Relaxed surfaces of ZrV2Se4 (C2/m)

Miller indices refer to the conventional cell with roughly a = 13.8 Å, b = 3.7 Å, c = 6.5 Å, beta = 116.5°. A slab's termination, or an adsorbate's site, needn't be the most stable one. Unless it was free, the lattice is the bulk crystal's, which may come from another functional.

A (20-1) slab (8 Se, 4 V and 2 Zr atoms), relaxed in r2SCAN:
14
Lattice="3.7917 0 0 -1.8959 6.8939 0 0 0 24.2051" pbc="T T F"
Se 0 2.704 7.537
Se 1.896 6.088 7.954
V 1.896 0.898 8.091
Zr 1.896 3.698 9.207
Se 1.896 1.375 10.544
V 1.896 6.54 10.537
Se 0 4.678 10.946
Se 1.896 6.495 13.259
Se 1.896 2.904 13.661
V 0 4.633 13.668
Zr 1.896 0.581 14.998
V 1.896 3.381 16.114
Se 0 5.085 16.251
Se 0 1.576 16.668

A (110) slab (24 Se, 12 V and 6 Zr atoms), relaxed in r2SCAN:
42
Lattice="7.1498 0 0 1.0377 11.6285 0 0 0 24.8542" pbc="T T F"
Se 0.322 1.247 7.456
Se 4.416 7.061 7.456
Se 3.764 0.307 7.853
Se 0.708 6.121 7.853
V 7.332 3.67 8.192
V 4.275 9.484 8.192
Zr 2.97 5.533 8.941
Zr 7.064 11.348 8.941
Se 5.136 3.931 9.279
Se 2.08 9.745 9.279
V 1.788 0.591 9.578
V 5.882 6.405 9.578
Se 1.724 3.291 10.14
Se 5.818 9.106 10.14
Se 6.554 0.924 11.172
Se 3.498 6.738 11.172
V 6.43 3.564 11.504
V 3.374 9.378 11.504
Se 2.886 0.24 11.896
Se 6.98 6.054 11.896
Zr 2.083 4.757 12.427
Zr 6.177 10.572 12.427
Se 4.336 3.46 12.958
Se 1.28 9.275 12.958
V 0.792 0.137 13.351
V 4.885 5.951 13.351
Se 0.668 2.777 13.682
Se 4.762 8.591 13.682
Se 5.498 0.409 14.714
Se 2.442 6.223 14.714
V 5.434 3.109 15.277
V 2.378 8.924 15.277
Se 6.179 5.583 15.575
Se 3.123 11.398 15.575
Zr 1.196 3.981 15.913
Zr 5.289 9.796 15.913
V 7.04 0.031 16.662
V 3.984 5.845 16.662
Se 3.458 3.394 17.001
Se 7.552 9.208 17.001
Se 6.9 2.454 17.398
Se 3.844 8.268 17.398

A (112) slab (40 Se, 20 V and 10 Zr atoms, net moment 0.1 μB), relaxed in r2SCAN:
70
Lattice="11.721 0 0 -4.2734 12.1157 0 0 0 27.3264" pbc="T T F"
Se 4.518 3.091 7.517
V 7.049 2.721 8.226
Se 9.545 3.046 8.189
Se 6.953 0.327 8.512
Zr 2.513 1.975 8.651
Se 0.338 0.453 9.028
V 9.404 0.614 8.997
Se 1.562 4.222 9.478
Se 5.227 10.166 9.705
V 4.169 3.74 10.134
Zr -0.614 2.757 10.295
Se 6.661 3.993 10.322
V 7.907 10.134 10.296
Se -1.272 10.051 10.423
Se 7.693 7.66 10.548
Se 3.931 1.256 10.625
V 6.491 1.431 10.808
Zr 3.235 8.962 10.86
V -1.591 7.622 11.058
Se 1.099 7.406 11.189
Se 9.109 1.203 11.443
Se -1.54 5.013 11.626
Se 2.231 11.093 11.861
V 1.112 4.784 12.065
Se 3.669 4.728 12.42
V 4.897 10.824 12.375
Zr 8.111 3.491 12.534
Se 0.813 2.247 12.553
Zr 0.074 9.55 12.614
Se 7.409 10.872 12.605
Se 4.599 8.246 12.845
V 3.363 2.193 12.914
V 7.16 8.308 12.975
Se 6.025 1.956 13.428
Se -1.959 7.995 13.584
Se 7.114 5.745 13.742
Se -0.87 11.784 13.898
V 9.716 5.432 14.352
V 1.793 11.547 14.413
Se 0.556 5.494 14.481
Se 9.467 2.868 14.721
Zr 5.081 4.189 14.713
Zr -2.956 10.249 14.793
Se 4.342 11.493 14.773
Se 1.487 9.011 14.906
V 0.258 2.916 14.952
V 4.043 8.956 15.262
Se 2.924 2.646 15.465
Se 6.695 8.727 15.7
Se 0.319 0.421 15.883
Se 4.056 6.333 16.138
V 6.746 6.118 16.268
V 2.938 0.193 16.518
Zr 1.92 4.778 16.466
Se 5.498 0.368 16.701
Se 9.183 6.08 16.778
Se 6.427 3.689 16.903
V 8.969 3.606 17.03
Se -1.506 9.747 17.005
Zr 5.769 10.983 17.031
V 0.986 10 17.192
Se -0.072 3.574 17.621
Se 3.594 9.518 17.849
V 0.024 1.01 18.33
Se 9.091 1.171 18.298
Zr 2.642 11.765 18.675
Se 2.475 1.297 18.815
Se 7.331 10.694 19.137
V -1.894 11.019 19.101
Se 0.637 10.649 19.809

A (201) slab (16 Se, 8 V and 4 Zr atoms, net moment 0.4 μB), relaxed in r2SCAN:
28
Lattice="3.7917 0 0 1.8959 11.5197 0 0 0 27.3969" pbc="T T F"
Se 3.792 6.306 7.398
Se 3.792 1.425 7.532
V 3.792 4.007 8.185
Zr 3.792 11.44 8.627
V 1.896 6.546 9.111
Se 1.896 9.478 9.117
Se 1.896 4.008 9.737
Se 1.896 0.812 10.982
Se 3.792 7.042 11.05
V 3.792 9.709 11.15
Zr 1.896 5.367 12.057
V 3.792 0.805 12.702
Se 3.792 3.527 12.863
Se 1.896 9.727 12.89
Se 1.896 1.071 14.534
Se 1.896 6.39 14.507
V 1.896 3.793 14.695
Zr 1.896 10.751 15.34
V 3.792 6.409 16.247
Se 3.792 9.075 16.346
Se 3.792 3.786 16.415
Se 3.792 0.59 17.66
Se 1.896 6.64 18.28
V 1.896 9.571 18.286
Zr 3.792 4.678 18.77
V 1.896 0.591 19.212
Se 1.896 3.172 19.864
Se 3.792 9.812 19.999

A (311) slab (40 Se, 20 V and 10 Zr atoms), relaxed in r2SCAN:
70
Lattice="11.721 0 0 1.8596 11.5256 0 0 0 24.7031" pbc="T T F"
Se 5.154 4.372 7.467
Se 11.945 10.135 7.467
Se 7.56 1.371 7.595
Se 2.629 7.133 7.595
V 7.595 4.058 7.938
V 2.665 9.821 7.938
Se 10.299 3.832 7.966
Se 5.368 9.595 7.966
V 10.274 1.031 8.129
V 5.343 6.794 8.129
Se 1.102 0.846 8.183
Zr 12.397 5.5 8.207
Se 7.892 6.609 8.183
Zr 7.467 11.263 8.207
Se 2.09 4.106 9.743
Se 8.88 9.868 9.743
Se 4.602 1.394 9.895
Se 11.392 7.157 9.895
V 4.647 4.116 9.964
Zr 9.264 5.401 10.031
V 11.437 9.879 9.964
Zr 4.334 11.164 10.031
V 7.268 0.915 10.301
V 2.337 6.678 10.301
Se 7.241 3.582 10.422
Se 2.31 9.344 10.422
Se 9.787 0.869 10.555
Se 4.856 6.632 10.555
Se 10.695 4.066 11.919
Se 5.764 9.829 11.919
Se 1.543 1.218 12.11
Se 8.333 6.98 12.11
V 1.514 3.915 12.233
V 8.304 9.678 12.233
Zr 6.245 5.247 12.352
Zr 13.036 11.01 12.352
V 4.187 0.817 12.47
V 10.977 6.579 12.47
Se 4.158 3.514 12.594
Se 10.948 9.277 12.594
Se 6.727 0.665 12.784
Se 1.796 6.428 12.784
Se 7.634 3.863 14.148
Se 2.704 9.625 14.148
Se 10.181 1.15 14.281
Se 5.25 6.913 14.281
V 10.153 3.817 14.402
V 5.223 9.58 14.402
V 1.054 0.616 14.74
Zr 3.226 5.093 14.672
V 7.844 6.378 14.74
Zr 10.016 10.856 14.672
Se 1.099 3.337 14.808
Se 7.889 9.1 14.808
Se 3.61 0.626 14.96
Se 10.401 6.389 14.96
Se 4.599 3.885 16.52
Zr 11.814 4.994 16.496
Se 11.389 9.648 16.52
Zr 6.884 10.757 16.496
V 7.147 3.7 16.574
V 2.217 9.463 16.574
Se 7.123 0.899 16.737
Se 2.192 6.662 16.737
V 9.826 0.674 16.765
V 4.895 6.436 16.765
Se 9.861 3.361 17.109
Se 4.931 9.124 17.109
Se 0.546 0.359 17.236
Se 7.336 6.122 17.236

A (310) slab (32 Se, 16 V and 8 Zr atoms, net moment 0.5 μB), relaxed in r2SCAN:
56
Lattice="8.9372 0 0 4.0475 12.1931 0 0 0 26.5148" pbc="T T F"
Se 9.771 12.143 7.412
Se 6.085 8.72 7.797
Zr 8.177 10.229 8.058
V 3.638 8.828 8.49
Se 10.048 8.556 8.606
V 5.462 2.102 8.694
Se 3.134 2.436 8.752
Se 6.346 4.376 8.964
Se 3.928 11.035 9.486
V 3.821 4.583 9.91
V 10.374 10.926 9.863
Se 10.104 4.984 10.232
Se 7.67 11.221 10.361
Se 3.834 7.259 10.523
Zr 5.702 9.298 10.487
Zr 8.079 3.342 10.713
Se 6.262 1.213 10.866
V 10.101 7.533 11.038
V 3.501 1.623 11.154
Se 7.552 7.595 11.43
Se 0.964 1.574 11.491
Se 10.433 9.887 12.193
Se 3.972 3.887 12.301
V 7.934 9.878 12.637
V 1.441 3.818 12.66
Zr 3.419 8.325 13.041
Se 5.276 10.269 13.005
Se 7.657 4.193 13.094
Se 10.391 6.355 13.421
Se 3.834 0.279 13.509
Zr 5.691 2.223 13.474
V 1.176 0.671 13.878
V 7.669 6.73 13.855
Se 5.138 6.661 14.213
Se 7.614 0.661 14.322
Se 8.147 8.974 15.024
Se 1.559 2.953 15.085
V 5.609 8.925 15.361
V 7.946 3.016 15.477
Se 11.786 9.335 15.649
Zr 9.968 7.207 15.801
Zr 3.408 1.25 16.028
Se 5.277 3.289 15.992
Se 5.488 11.52 16.153
Se 7.943 5.565 16.283
V 5.289 5.965 16.605
V 11.721 11.815 16.652
Se 9.229 11.707 17.029
Se 2.764 6.173 17.55
Se 5.977 8.112 17.763
V 3.648 8.446 17.821
Se 8 1.992 17.909
V 5.472 1.72 18.024
Zr 0.933 0.319 18.457
Se 3.025 1.828 18.717
Se 12.324 10.598 19.103

A (112) slab (40 Se, 20 V and 10 Zr atoms), relaxed in r2SCAN:
70
Lattice="11.721 0 0 -4.2734 12.1157 0 0 0 25.2084" pbc="T T F"
Se 4.583 3.27 7.489
Se 8.307 9.328 7.489
V 7.159 2.978 8.231
Se 9.657 3.268 8.244
V -0.839 9.036 8.231
Se 1.66 9.325 8.244
Se 7.044 0.591 8.467
Se -0.953 6.648 8.467
Zr 2.607 2.195 8.645
Zr 6.331 8.253 8.645
V 9.494 0.854 8.921
V 1.497 6.912 8.921
Se 0.435 0.64 9.028
Se 4.159 6.698 9.028
Se 1.545 4.348 9.574
Se 5.269 10.406 9.574
V 4.216 4.141 10.095
V 7.94 10.199 10.095
Zr -0.598 2.812 10.405
Se 6.731 4.08 10.397
Zr 3.126 8.87 10.405
Se -1.267 10.138 10.397
Se 3.979 1.53 10.633
Se 7.703 7.588 10.633
V 6.528 1.491 10.84
V -1.47 7.549 10.84
Se 9.13 1.239 11.429
Se 1.132 7.297 11.429
Se -1.516 5.027 11.747
Se 2.208 11.085 11.747
V 1.145 4.737 12.221
V 4.869 10.795 12.221
Se 3.685 4.769 12.546
Se 7.409 10.827 12.546
Zr 8.109 3.492 12.604
Zr 0.112 9.55 12.604
Se 0.813 2.214 12.663
Se 4.537 8.272 12.663
V 3.353 2.247 12.987
V 7.077 8.305 12.987
Se 6.014 1.957 13.461
Se -1.984 8.015 13.461
Se 7.089 5.744 13.779
Se -0.908 11.802 13.779
V 9.691 5.492 14.368
V 1.694 11.55 14.368
Se 0.519 5.454 14.575
Se 4.243 11.511 14.575
Se 9.488 2.904 14.811
Zr 5.096 4.171 14.803
Se 1.491 8.962 14.811
Zr -2.902 10.229 14.803
V 0.282 2.842 15.113
V 4.006 8.9 15.113
Se 2.953 2.635 15.635
Se 6.677 8.693 15.635
Se 0.339 0.286 16.18
Se 4.063 6.344 16.18
V 3.001 0.072 16.287
V 6.725 6.13 16.287
Zr 1.891 4.789 16.563
Zr 5.615 10.847 16.563
Se 5.451 0.335 16.741
Se 9.174 6.393 16.741
Se 6.562 3.716 16.964
V 9.06 4.005 16.977
Se -1.435 9.774 16.964
V 1.063 10.063 16.977
Se -0.085 3.714 17.72
Se 3.638 9.772 17.72

A (11-1) slab (32 Se, 16 V and 8 Zr atoms), relaxed in r2SCAN:
56
Lattice="7.1498 0 0 -0.9731 12.8104 0 0 0 27.0715" pbc="T T F"
Se 4.922 0.76 7.479
Se 2.659 3.97 7.515
Se 0.861 7.165 7.479
Se 5.748 10.376 7.515
V 0.462 4.843 8.617
V 3.551 11.248 8.617
V 2.898 1.684 8.741
Zr 2.962 6.263 8.689
V 5.986 8.089 8.741
Zr 6.05 12.668 8.689
Se 5.41 5.667 9.582
Se 1.348 12.072 9.582
Se 0.437 2.41 9.702
Se 3.526 8.815 9.702
Se 3.895 2.511 10.86
Se 1.667 5.53 10.854
Se -0.166 8.916 10.86
Se 4.755 11.936 10.854
V 3.42 0.135 11.763
V 6.509 6.541 11.763
Zr 6.161 1.641 11.909
Zr 2.099 8.046 11.909
V 1.714 3.107 12.011
V 4.803 9.512 12.011
Se 1.273 0.762 12.987
Se 6.553 4.091 13.002
Se 4.361 7.167 12.987
Se 2.491 10.496 13.002
Se 4.731 0.73 14.069
Se 2.86 4.059 14.085
Se 0.669 7.135 14.069
Se 5.949 10.464 14.085
V 2.419 1.714 15.061
V 5.508 8.119 15.061
Zr 5.123 3.18 15.163
Zr 1.061 9.585 15.163
V 0.713 4.686 15.309
V 3.801 11.091 15.309
Se 0.238 2.31 16.211
Se 5.555 5.696 16.217
Se 3.327 8.715 16.211
Se 1.494 12.101 16.217
Se 3.696 2.411 17.369
Se -0.365 8.816 17.369
Se 1.812 5.559 17.49
Se 4.901 11.964 17.49
V 1.236 3.137 18.331
V 4.324 9.543 18.331
Zr 4.26 4.964 18.383
Zr 0.199 11.369 18.383
V -0.39 6.383 18.455
V 2.698 12.789 18.455
Se 1.474 0.851 19.556
Se 6.361 4.062 19.593
Se 4.563 7.256 19.556
Se 2.3 10.467 19.593

A (31-2) slab (40 Se, 20 V and 10 Zr atoms), relaxed in r2SCAN with the first 22 atoms held:
70
Lattice="7.1498 0 0 -2.984 17.3182 0 0 0 27.3912" pbc="T T F"
V -0.641 7.229 11.747
V 1.441 15.888 11.747
Se 3.876 3.087 12.358
Se -1.19 11.746 12.358
Se 4.351 8.305 12.604
Se -0.716 16.964 12.604
V 1.719 4.162 13.215
V 3.802 12.821 13.215
Se 5.729 0.031 13.603
Se 0.662 8.69 13.603
Zr 6.144 2.732 13.696
Zr 1.078 11.391 13.696
Se -0.59 5.434 13.788
Se 1.493 14.093 13.788
V 3.42 1.303 14.176
V -1.647 9.962 14.176
Se 2.871 5.819 14.787
Se -2.196 14.478 14.787
Se 1.263 2.378 15.033
Se 3.345 11.037 15.033
V 0.714 6.895 15.644
V 2.797 15.554 15.644
Se 0.77 6.189 7.521
Se 2.852 14.848 7.521
V -1.161 7.245 8.674
V 0.922 15.904 8.674
Se 2.619 3.3 8.769
Se 4.702 11.959 8.769
Se 3.624 8.476 8.93
Se -1.443 17.135 8.93
Zr 2.95 5.848 8.991
Zr -2.117 14.507 8.991
V 0.435 4.512 9.449
V 2.518 13.171 9.449
Se 4.905 0.442 9.945
Se -0.161 9.102 9.945
Se 5.335 5.432 10.216
Se 0.268 14.091 10.216
V 2.713 1.483 10.732
V 4.796 10.143 10.732
Zr 0.068 0.004 11.213
Zr 2.151 8.663 11.213
Se 1.651 5.961 11.262
Se 3.734 14.62 11.262
Se 0.406 2.685 11.361
Se 2.489 11.344 11.361
Se 4.733 2.78 16.03
Se -0.334 11.439 16.03
Se 5.571 8.163 16.129
Se 0.504 16.822 16.129
Zr 5.071 5.461 16.178
Zr 0.004 14.12 16.178
V 2.426 3.981 16.659
V 4.509 12.64 16.659
Se 6.954 0.033 17.176
Se 1.887 8.692 17.176
Se 0.233 5.022 17.446
Se 2.316 13.681 17.446
V 4.704 0.953 17.942
V -0.363 9.612 17.942
Zr 4.272 8.276 18.4
Zr -0.795 16.935 18.4
Se 3.598 5.648 18.461
Se -1.469 14.307 18.461
Se 2.52 2.165 18.622
Se 4.603 10.824 18.622
V 1.233 6.879 18.718
V 3.316 15.538 18.718
Se -0.697 7.935 19.87
Se 1.385 16.594 19.87

A (31-2) slab (40 Se, 20 V and 10 Zr atoms, net moment 0.1 μB), relaxed in r2SCAN with the first 32 atoms held:
70
Lattice="7.1498 0 0 -2.984 17.3182 0 0 0 29.8202" pbc="T T F"
Se 0.82 6.281 12.358
Se 2.903 14.94 12.358
Se 6.362 2.84 12.604
Se 1.295 11.499 12.604
V 5.813 7.357 13.215
V 0.746 16.016 13.215
Se 2.673 3.225 13.603
Se 4.756 11.884 13.603
Zr 3.088 5.927 13.696
Zr -1.979 14.586 13.696
Se 3.504 8.628 13.788
Se -1.563 17.287 13.788
V 0.364 4.497 14.176
V 2.447 13.156 14.176
Se 4.882 0.354 14.787
Se -0.185 9.014 14.787
Se 5.356 5.572 15.033
Se 0.289 14.231 15.033
V 2.724 1.43 15.644
V 4.807 10.089 15.644
Se 1.668 5.957 16.032
Se 3.751 14.617 16.032
Zr 0 0 16.125
Zr 2.083 8.659 16.125
Se 0.415 2.702 16.217
Se 2.498 11.361 16.217
V -0.641 7.229 16.605
V 1.441 15.888 16.605
Se 3.876 3.087 17.216
Se -1.19 11.746 17.216
Se 4.351 8.305 17.462
Se -0.716 16.964 17.462
Se 4.868 9.346 7.549
V 2.925 10.421 8.679
Se -0.433 6.446 8.802
Zr -0.109 9.025 9.02
Se 0.565 11.689 8.963
V 4.536 7.666 9.497
Se 1.829 3.469 9.916
Se 3.907 12.316 9.919
Se 2.277 8.608 10.225
V -0.219 4.7 10.767
V 1.735 13.223 10.87
Se 3.647 0.545 11.206
Zr -0.948 11.918 11.248
Zr 3.986 3.068 11.346
Se -1.41 9.17 11.278
Se 4.537 5.821 11.376
Se -0.538 14.527 11.365
V 3.432 10.437 11.717
V 1.422 1.784 11.834
V 1.666 4.143 17.986
V 3.822 12.808 18.103
Se 5.701 0.106 18.444
Zr 6.252 2.859 18.474
Se 0.643 8.718 18.456
Se 1.514 14.075 18.542
Se -0.559 5.381 18.614
Zr 1.053 11.327 18.572
V -1.63 10.022 18.95
V 3.307 1.227 19.053
Se -2.173 14.637 19.595
Se 1.259 2.458 19.904
Se 3.348 10.929 19.901
V 2.718 15.579 20.323
Zr 0.213 14.22 20.8
Se -0.461 11.556 20.858
Se 0.537 16.799 21.018
V 4.329 12.824 21.142
Se 2.386 13.899 22.271
